Relaxed structures from a DFT study of randomly placed C atoms on Si sites in TiSi2 (Fddd); 11.9 per 100 lattice sites, or 18% of the Si sites

They can include metastable forms, forms that only their symmetry keeps from distorting, and reference structures, such as a clean host or a free molecule. Many lattices were held, and may come from another functional. Learned potentials proposed many of the starting structures, and made any amorphous part.

A periodic cell (25 C, 115 Si and 70 Ti atoms), relaxed in PBEsol with the lattice free:
210
Lattice="-4.8771 -12.0684 4.2275 4.6785 4.071 12.5978 -11.8334 7.937 4.3168" pbc="T T T"
C 0.088 0.008 0.848
Si -3.431 0.841 2.127
Ti -3.361 -1.902 2.196
Si -1.067 -0.792 2.225
Ti -2.638 -4.15 3.885
Si -7.013 0.115 4.018
Ti -4.798 -8.011 4.12
Si -2.081 1.121 4.136
Ti -7.309 3.743 4.097
Si -4.846 -5.304 4.192
Ti -7.172 -3.883 4.249
Ti -4.481 0.033 4.242
C -9.287 5.503 4.246
Si -4.698 -2.634 4.292
Si -2.347 -6.842 4.391
Si -2.216 -1.434 4.385
Ti 0.126 -0.248 4.479
Si -4.983 2.601 4.53
C -7.678 -1.615 4.557
C -6.556 2.588 5.651
Si -8.566 4.647 5.944
Si -1.441 -4.731 5.992
Si -1.001 3.433 6.046
Ti -10.683 5.967 5.988
C -7.793 -8.567 6.095
Ti -8.425 1.939 6.139
Ti -5.974 -10.067 6.187
Si -3.679 -8.831 6.229
Si -6.037 -7.368 6.229
Ti -6.061 -1.921 6.238
Si -10.872 0.635 6.2
Si -5.847 0.822 6.242
Si -10.862 3.306 6.152
Ti -3.649 -6.056 6.336
Si -6.054 -4.707 6.334
Si -3.615 -3.369 6.327
Si -8.441 -0.751 6.267
Ti -13.325 1.951 6.283
Si -12.993 4.594 6.32
Si -10.764 -7.505 6.447
Ti -8.387 -6.246 6.375
Si -8.446 -3.488 6.449
Ti -10.839 -2.071 6.424
Ti 0.961 1.604 6.359
Ti -3.175 1.772 6.367
Si -3.713 4.217 6.425
Si -10.727 -4.846 6.451
Si -3.514 -0.822 6.475
Ti -1.233 -2.149 6.62
C 0.538 -0.782 6.587
C -12.809 -1.454 6.965
C -1.108 1.98 7.272
Ti -6.127 2.984 7.675
Ti -7.328 -8.234 8.24
Si -11.967 2.854 8.229
Ti -9.359 3.898 8.206
Si -6.984 5.315 8.208
Ti -2.592 -8.018 8.328
Si -9.689 1.159 8.321
C -8.067 2.166 8.301
Si 2.215 2.717 8.289
Si -4.822 -9.55 8.351
Si -2.574 -4.878 8.397
Ti -4.969 -3.967 8.445
Si -7.206 -2.614 8.39
Si -14.235 -1.367 8.38
Ti -11.983 -0.097 8.43
Ti -7.195 0.186 8.419
Si -4.543 1.152 8.448
Ti -0.1 3.964 8.408
Si -9.406 6.516 8.358
Si -4.956 -6.761 8.461
Si -7.297 -5.222 8.499
Ti -14.405 -4.257 8.484
Si -12.005 -2.951 8.525
Si -9.542 -1.312 8.524
Si -4.832 -1.332 8.541
Si 0.138 -1.304 8.464
Si -2.437 5.153 8.519
Si -9.576 -6.827 8.594
Ti -9.58 -4.084 8.63
Ti -2.286 0.067 8.57
Si -2.372 2.706 8.578
Ti -0.053 -4.029 8.698
Si 0 1.286 8.709
Si -11.781 -5.733 8.796
Si -2.41 -2.535 9.015
C -3.439 -6.737 9.692
C -3.488 0.801 10.145
Si -8.057 2.789 10.129
Si -5.825 4.283 10.158
C -8.018 -4.614 10.324
Si -10.552 5.396 10.324
Ti -1.579 -6.223 10.396
Si -3.931 -5.052 10.515
Ti -11.026 2.033 10.489
Si 1.207 3.383 10.515
Ti -8.035 5.651 10.497
Ti -3.629 6.07 10.516
Ti -6.388 -6.062 10.603
Si -13.107 -4.822 10.603
Ti -8.475 -2.377 10.59
Ti -13.221 -2.186 10.6
Si -0.769 -0.877 10.611
Si -10.806 -0.802 10.604
C -13.238 1.247 10.628
Ti -5.517 1.735 10.638
Si -3.533 3.496 10.554
Si -1.149 4.725 10.613
Si -5.886 7.294 10.595
Si -8.281 8.449 10.643
Si -10.902 -3.29 10.66
Si -6.274 -0.788 10.664
Si 1.37 0.778 10.742
Si -15.457 -3.469 10.79
Ti -1.296 1.837 10.763
C -1.857 -2.512 10.884
Ti -3.668 -1.222 11.031
C -11.771 4.085 10.979
Ti -9.699 -5.6 11.219
C -9.206 1.548 11.185
Si -7.624 1.054 12.016
Si -0.312 -2.772 12.124
Si -5.454 -2.746 12.129
Si -3.359 1.318 12.066
Si -5.496 5.507 12.251
Ti -2.693 -3.802 12.437
Si -12.297 1.121 12.418
Si -0.381 -5.192 12.469
Ti -7.09 3.566 12.493
Si -2.702 -6.711 12.577
Si -5.061 -5.266 12.627
Ti -7.538 -4.21 12.595
Si 2.622 1.75 12.622
Si 0.144 2.71 12.634
Ti 2.435 4.21 12.618
Si -9.302 5.201 12.604
Ti -11.966 -4.219 12.742
Si -12.072 -1.408 12.689
Si -7.594 -1.371 12.722
Si -1.633 -0.164 12.721
Si -9.588 2.761 12.691
Si 0.019 5.406 12.68
Si -2.34 6.776 12.658
Ti -9.592 7.938 12.668
Si -14.31 -2.919 12.838
Si -9.74 -2.908 12.808
Si -4.707 3.101 12.781
Ti -2.374 4.061 12.801
Ti -4.684 7.903 12.806
Ti -9.912 0.062 12.871
Si -7.161 8.326 12.874
Ti -5.496 0.324 13.15
C -9.68 -4.943 13.199
Ti 1.035 -0.372 13.209
C -4.288 -1.874 13.401
C -8.328 7.713 14.4
Si 0.992 -3.293 14.474
Si -3.459 -0.475 14.54
Ti -6.567 6.321 14.464
Si -1.402 -7.281 14.572
Si -1.398 -4.568 14.592
Ti -1.199 -1.881 14.57
Ti -8.215 1.69 14.632
Si -8.237 4.238 14.587
Ti -8.21 10.013 14.591
Ti -3.754 -5.915 14.723
Si -3.774 -3.235 14.721
Si -13.376 -0.991 14.724
Si -10.813 2.055 14.685
Si -0.951 3.238 14.714
Si -3.85 6.318 14.717
Si -6.139 -4.694 14.77
Ti -6.14 -1.893 14.787
C -11.059 0.155 14.761
Si -0.98 0.786 14.809
Si -5.908 2.437 14.792
Ti -1.277 5.884 14.809
Si -8.435 -3.35 14.901
Si -8.6 -0.813 14.857
Ti -3.367 2.206 14.927
C -3.163 4.556 14.913
Ti -9.927 6.21 14.909
Ti -10.951 -2.041 14.963
C -6.454 0.395 15.001
C 0.956 -1.441 15.123
Si -5.749 8.893 15.439
Si -0.19 -6.542 16.494
Ti -7.77 7.697 16.504
Ti -12.029 0.037 16.633
Ti -9.815 3.924 16.557
Si -2.492 -2.522 16.691
Ti -4.888 3.933 16.665
Si -7.475 5.179 16.715
Si -5.163 6.607 16.695
Si -9.545 1.245 16.793
Si -2.56 -5.173 16.852
Ti -4.843 -3.992 16.92
Si -4.815 -1.272 16.88
Ti -7.236 -0.022 16.885
Si -4.842 1.3 16.899
Si -7.397 2.742 16.91
C -9.21 6.123 16.884
Si -7.223 -2.744 16.998
Si -9.523 -1.472 17.01
C -11.555 -1.903 17.186
Ti -10.804 2.016 18.818
Si -10.904 -0.732 18.864
Si -8.506 0.744 18.967
Ti -8.425 -1.978 19.198

A periodic cell (25 C, 115 Si and 70 Ti atoms), relaxed in PBEsol with the lattice free:
210
Lattice="-11.6027 -3.9346 -0.0729 2.4804 -12.1179 8.4477 -2.313 8.0704 12.613" pbc="T T T"
C -5.365 -1.634 0.236
Si -7.037 -2.677 0.274
C -6.434 -4.164 1.497
Ti -10.591 -5.643 2.045
C -0.904 -2.778 1.987
Si -8.405 -4.176 2.134
Ti -4.895 -2.742 2.228
C -10.325 -3.265 2.374
Si -1.719 -1.135 2.54
Si -6.945 -1.367 3.868
Ti -6.73 -4.008 4.011
Si -0.159 -2.938 3.974
Si -9.458 -2.53 4.014
Ti -4.535 -0.189 4.041
Si -6.869 -6.721 4.138
Ti -11.609 -4.02 4.126
Si -2.228 1.159 4.115
Ti -9.28 -8.092 4.197
Si -9.213 -5.408 4.176
Si -4.458 -5.317 4.247
C -5.244 -2.342 4.205
Si -0.464 -5.316 4.495
Ti -3.2 -2.879 4.548
C -2.201 -0.919 4.472
C -7.665 -11.445 5.953
Si -8.057 -3.266 6.073
Ti -5.789 -10.2 6.207
Si -10.382 -7.193 6.219
Si -10.358 -4.608 6.236
Ti -5.567 -2.096 6.245
Ti -1.135 -1.989 6.198
Si -7.948 -0.714 6.192
Si -5.647 0.743 6.177
Ti -3.195 2.47 6.245
Si -8.072 -8.821 6.261
Si -3.355 -8.822 6.263
Si -5.693 -7.375 6.256
Ti -7.999 -5.997 6.253
Ti -3.18 -5.881 6.279
Si -5.717 -4.793 6.251
Ti -10.4 -1.892 6.306
Si -3.31 -0.722 6.256
Si -1.077 1.074 6.331
Si -1.032 -7.36 6.387
Ti 1.09 -5.965 6.378
Si -10.181 0.645 6.437
Si 1.394 -8.635 6.509
C -0.96 -5.379 6.478
C -3.301 -2.93 6.585
C -1.032 3.015 6.838
C -9.176 -15.014 7.942
C -6.684 -13.362 7.974
Ti -7.697 -11.505 8.084
Ti -4.708 -12.058 8.336
C -6.057 -10.356 8.288
Si -4.526 -6.701 8.334
Si -11.504 -5.314 8.289
Ti 0.069 -4.141 8.339
Ti -4.538 -3.885 8.28
Si -2.257 -2.75 8.285
Ti -6.813 0.092 8.34
Si -4.42 1.408 8.348
Si -2.228 -10.737 8.391
Si 0.253 -9.675 8.447
Si -9.24 -9.265 8.422
Si -4.49 -9.288 8.406
Ti -6.849 -8.257 8.387
Si -9.172 -6.723 8.354
Si -2.124 -5.354 8.405
Si -6.842 -5.112 8.375
Ti -9.079 -3.897 8.354
Si -9.136 -1.238 8.361
Si -4.534 -1.154 8.394
Si -6.839 2.835 8.38
Ti -2.124 -8.146 8.462
Si -11.504 -2.699 8.49
Ti -11.492 0.005 8.482
Ti -2.249 0.098 8.462
Si -9.132 1.41 8.463
Si -2.156 2.901 8.474
Si 0.34 -7.056 8.608
C -6.77 -3.073 8.648
C -2.177 5.109 8.872
Ti 1.878 -11.039 10.042
Ti -6.417 -13.617 10.103
C -3.495 1.31 10.143
Si -3.31 -12.575 10.25
Si -0.883 -11.47 10.336
Si -5.877 -11.091 10.322
C -7.645 -11.965 10.377
C 1.067 -6.895 10.405
Si -1.072 -3.261 10.432
Si -5.706 -3.233 10.401
Ti -7.926 -2.002 10.413
Ti -5.623 2.125 10.429
Si -5.699 4.871 10.431
Ti -3.309 -10.028 10.503
Si -8.04 -7.34 10.483
Si -3.377 -7.3 10.466
Ti -10.335 -5.99 10.458
Ti -5.701 -6.017 10.487
Si -8.024 -4.744 10.53
Si -3.411 -4.703 10.457
Si -10.293 -3.289 10.506
Ti -3.357 -1.982 10.468
Si -1.003 -0.782 10.494
Si -10.313 -0.658 10.542
Si -5.632 -0.595 10.482
Si -7.955 0.747 10.525
Si -12.712 0.784 10.532
Ti -10.38 2.091 10.531
Si -8.027 3.435 10.5
Ti -3.344 5.94 10.548
Si -10.513 -8.785 10.598
Si -5.667 -8.667 10.578
Si -1.009 -8.737 10.625
Ti -1.058 -6.03 10.561
Si -3.406 3.274 10.646
Ti -8.32 -10.06 10.74
Ti -1.346 1.811 10.7
Si -9.467 -12.424 10.794
C -0.085 -5.078 12.335
Ti -4.058 0.363 12.284
Ti 0.342 -7.391 12.446
Ti -6.866 -12.05 12.58
Si -4.474 -10.876 12.571
Si -2.148 -9.537 12.635
Ti -9.23 -8.074 12.616
Ti -4.452 -8.057 12.625
Si -6.853 -6.698 12.601
Si -9.191 -5.305 12.624
Si -4.496 -5.32 12.609
Ti -2.153 -4.098 12.564
Ti -6.825 -3.979 12.597
Ti -11.542 -3.896 12.602
Si 0.102 -2.897 12.616
Si -9.144 -2.617 12.598
Si -4.507 -2.632 12.618
Si -2.152 -1.267 12.588
Si -11.603 -1.151 12.614
Si -6.772 -1.241 12.614
Ti -9.19 0.115 12.638
Si -6.686 1.358 12.588
Si -9.073 2.667 12.606
Ti -6.902 4.207 12.592
Si -2.69 7.146 12.605
Si -6.781 -9.364 12.664
Si -2.192 -6.83 12.668
Si -11.592 1.589 12.674
Si -4.618 2.9 12.666
Ti -11.993 4.508 12.661
Ti -2.325 4.219 12.822
C -2.052 0.768 12.947
Si -4.525 5.291 13.081
Si -9.017 -10.671 13.154
Si -0.596 -5.203 14.233
C -1.058 -7.215 14.345
Ti -5.529 -10.043 14.745
Si -7.961 -8.725 14.727
Si -3.203 -8.657 14.734
Si -5.656 -7.331 14.699
Ti -8.003 -6.043 14.736
Si -10.361 -4.722 14.707
Si -5.661 -4.749 14.669
Si -3.325 -3.318 14.652
Ti -1.058 -2.066 14.703
Ti -10.389 -1.978 14.703
Si -7.998 -0.696 14.655
Si -1.148 0.719 14.747
Si -10.44 0.77 14.709
Ti -3.462 1.852 14.669
Ti -7.832 2.011 14.726
Si -10.351 -7.271 14.76
Ti -3.185 -5.97 14.76
Si -7.977 -3.274 14.752
Si -12.783 -0.755 14.753
Si -3.472 -0.773 14.794
Ti -5.723 -2.048 14.887
Si -5.515 3.387 14.865
Ti 0.843 -7.06 15.289
C -5.792 1.518 15.474
C -7.007 -3.014 16.567
C -4.551 -1.156 16.552
Ti -1.768 -7.646 16.666
Si -9.198 -1.229 16.737
Ti -6.794 -0.043 16.737
Si -9.131 -9.474 16.783
Si -4.527 -6.696 16.793
Si -11.526 -5.39 16.826
Si -6.809 -5.159 16.82
Ti -0.036 -4.505 16.786
Ti -9.12 -3.985 16.821
Ti -4.689 -3.687 16.772
Si -2.105 -2.788 16.774
Si -4.517 0.801 16.788
Ti -6.802 -8.044 16.851
Si -9.154 -6.769 16.885
Ti -2.202 -0.114 16.901
Si -11.398 -2.748 17.031
Si -2.592 -5.138 17.395
C -3.989 -4.383 18.591
Ti -3.361 -2.075 18.842
Si -10.243 -8.714 18.878
Si -8.026 -4.856 18.921
Ti -10.342 -5.942 19.033
Si -5.712 -3.299 18.973
Si -7.885 -7.383 19.068
Ti -5.57 -5.93 19.055
Si -1.083 -3.488 19.121
Ti -3.2 -4.861 20.431

A periodic cell (25 C, 115 Si and 70 Ti atoms), relaxed in PBEsol with the lattice free:
210
Lattice="-11.8802 -0.0509 -4.169 -2.4295 -11.981 8.3424 -2.3503 7.9839 12.5311" pbc="T T T"
Si -8.122 -0.763 -2.199
Ti -10.64 -2.153 -2.08
Si -10.601 0.673 -2.056
Ti -9.34 -3.978 -0.054
Ti -11.877 -0.311 -0.146
Si -11.759 -3 0.01
Si -7.011 -2.691 -0.028
Si -9.363 -1.307 -0.048
Si -4.676 -1.339 -0.01
Ti -7.08 0.071 0.064
Si -9.496 1.18 0.058
Ti -2.233 -0.101 0.156
Ti -11.611 -5.325 1.506
Si -8.209 -4.669 1.94
C -0.941 -1.143 1.978
Si -10.577 -0.718 1.98
Si -5.887 -3.346 2.141
Si -10.427 -3.174 2.106
Si -1.182 -3.194 2.095
Ti -12.908 -2.235 2.089
Ti -8.202 -1.977 2.118
Ti -3.446 -1.98 2.118
Si -5.845 -0.734 2.118
Si -3.357 0.821 2.143
Ti -10.741 2.119 2.118
Si -13.103 -7.447 2.193
Si -12.825 0.68 2.219
Si -8.226 1.524 2.263
Ti -5.643 1.958 2.277
C -13.439 -4.538 2.452
Si -9.639 -5.331 3.936
Ti -11.878 -4.038 3.985
Ti -7.144 3.471 4.023
C -8.067 -6.524 4.099
Si -4.791 -5.549 4.133
Ti -7.215 -4.271 4.115
Ti -9.612 0.124 4.103
C -11.838 0.899 4.135
C -7.84 1.251 4.141
Si -11.847 -6.682 4.18
Si -9.401 -2.698 4.234
Si -11.874 -1.168 4.155
Si -7.133 -0.728 4.152
Ti -4.576 0.019 4.205
Si -9.759 3.507 4.17
Si -11.924 -9.22 4.32
Si -4.728 -2.752 4.292
Si -2.329 -1.511 4.285
Si -2.197 0.925 4.262
Ti -2.239 -4.171 4.43
Ti -9.526 -8.073 4.487
C -5.221 2.061 4.665
Si -13.377 4.269 4.714
Si -1.176 2.936 5.1
C -4.104 4.23 5.94
Si -13.173 -3.309 5.986
Ti -13.154 1.97 6.011
Si -8.28 4.722 6.004
C -4.365 -3.594 6.094
Si -5.996 0.73 6.082
Si -10.849 0.828 6.108
Ti -8.437 2.011 6.061
Si -5.811 3.242 6.128
Si -5.843 -7.342 6.178
Ti -8.358 -6.197 6.188
Ti -3.495 -5.825 6.248
Si -6.014 -4.896 6.15
Si -10.654 -4.813 6.169
Si -8.444 -0.787 6.233
Si -8.262 -10.946 6.302
Ti -10.654 -10.002 6.302
Ti -5.844 -9.977 6.32
Ti -13.072 -5.905 6.33
Si -8.232 -3.321 6.343
Ti -10.764 -2.129 6.28
Ti -6.002 -2.019 6.299
Si -13.105 -0.82 6.277
Si -3.485 -0.733 6.328
Ti -3.425 2.086 6.332
C -8.588 -8.846 6.385
Si -3.548 -8.711 6.354
Si -10.832 -7.274 6.477
Si -13.055 -8.7 6.578
Si -10.887 3.257 6.612
C -12.704 4.076 6.58
C -11.986 -4.079 7.375
Ti -4.869 -3.908 8.109
Si -2.579 -2.626 8.114
Si -11.882 5.134 8.145
Ti -7.175 -8.03 8.223
C -7.2 -3.03 8.18
Si -7.14 2.688 8.226
Ti -4.497 3.994 8.196
Si -9.378 -9.252 8.288
Si -4.688 -6.578 8.338
Si -7.168 -5.178 8.306
Si -2.371 -5.163 8.335
Ti -14.051 -4.164 8.285
Si -9.522 -1.282 8.344
Ti -11.857 -0.031 8.326
Ti -7.146 -0.022 8.277
Si -14.199 1.188 8.268
Si -4.812 1.276 8.266
Si -9.614 1.42 8.293
Ti -14.172 3.823 8.281
Ti -9.333 4.241 8.29
Si -6.953 5.285 8.297
Si -7.059 -10.792 8.406
Ti -9.489 -3.978 8.376
Si -14.216 -1.418 8.378
Si -4.773 -1.268 8.357
Ti -2.289 0.217 8.371
Si -2.407 -10.664 8.458
C -13.805 -8.758 8.468
Ti -2.373 -7.928 8.51
Si -9.551 -6.673 8.488
C -2.898 5.557 8.487
Si -14.235 6.635 8.516
C -9.404 6.779 8.544
Si -4.818 -9.243 8.614
Si -11.768 -2.67 8.582
C -2.583 2.67 8.63
Ti -11.865 -7.986 8.757
Si -14.332 -6.95 9.105
C -12.727 -6.215 9.703
C -6.546 -8.481 10.12
Ti -8.255 -2.186 10.329
Ti -8.219 6.022 10.314
Ti -6.107 -6.221 10.377
Si -8.351 -4.896 10.444
Si -5.87 -3.462 10.374
Ti -3.55 -2.119 10.41
Si -5.982 -0.804 10.423
Si -13.026 0.615 10.404
Si -8.362 0.635 10.424
Si -3.659 0.564 10.432
Ti -5.968 1.915 10.392
Si -3.622 3.119 10.37
Si -8.266 3.301 10.369
Si -5.852 4.612 10.372
Si -10.587 4.659 10.4
Si -8.328 -7.486 10.479
Si -12.797 -4.536 10.46
Si -10.662 -0.745 10.501
Ti -10.78 2.023 10.459
Ti -3.404 5.883 10.464
Si -5.788 7.277 10.495
Si -3.749 -7.238 10.608
Si -10.631 -3.456 10.599
Ti -13.041 -2.071 10.554
Ti -3.425 -9.876 10.696
Ti -10.879 -6.319 10.741
C -11.306 -8.605 10.779
Si -13.371 3.086 10.883
C -2.98 -5.904 11.74
Ti -13.721 -6.446 11.814
Ti -5.885 -8.837 12.084
C -14.807 2.311 12.23
Ti -7.086 -4.098 12.485
Si -4.666 -2.931 12.501
Si -7.097 -1.419 12.519
Ti -4.714 -0.151 12.533
Si -7.107 1.17 12.53
Si -9.384 2.6 12.469
Si -4.781 2.587 12.519
Ti -7.054 3.932 12.518
Si -4.711 5.156 12.499
Si -7.013 -6.689 12.613
Si -9.407 -5.465 12.575
Si -4.687 -5.481 12.553
Si -14.213 -3.026 12.642
Si -9.451 -2.815 12.614
Si -11.837 -1.245 12.603
Ti -14.205 0.019 12.597
Ti -9.469 -0.075 12.692
Ti -11.962 -4.18 12.786
Si -11.896 1.34 12.766
C -11.892 -6.524 12.852
C -14.273 -5.007 13.12
Ti -8.16 -6.134 14.617
Si -3.451 -3.42 14.637
Ti -5.739 -2.081 14.616
Si -5.896 0.595 14.612
Ti -3.593 1.85 14.576
Ti -12.827 -5.698 14.726
Si -15.356 -4.85 14.702
Si -10.357 -4.659 14.655
Si -6.044 -4.591 14.665
Si -8.211 -2.206 14.709
Ti -10.698 -2.028 14.733
Si -13.05 -1.127 14.733
Si -3.479 -0.819 14.668
Ti -8.326 1.786 14.661
Si -5.883 3.264 14.676
Ti -4.744 -6.901 14.822
Ti -15.346 -2.135 14.751
C -12.916 -3.151 14.897
Si -10.575 0.567 14.932
C -8.851 -0.39 15.092
Si -11.882 -3.192 16.639
Ti -7.15 -0.21 16.573
Si -7.071 -5.36 16.738
Ti -4.607 -4.276 16.738
Ti -14.208 -4.032 16.691
Si -4.719 1.188 16.737
Ti -9.423 -3.905 16.765
Si -6.963 -2.856 16.758
Si -4.667 -1.429 16.806
Si -9.576 -1.16 16.887
Si -5.82 -3.359 18.869
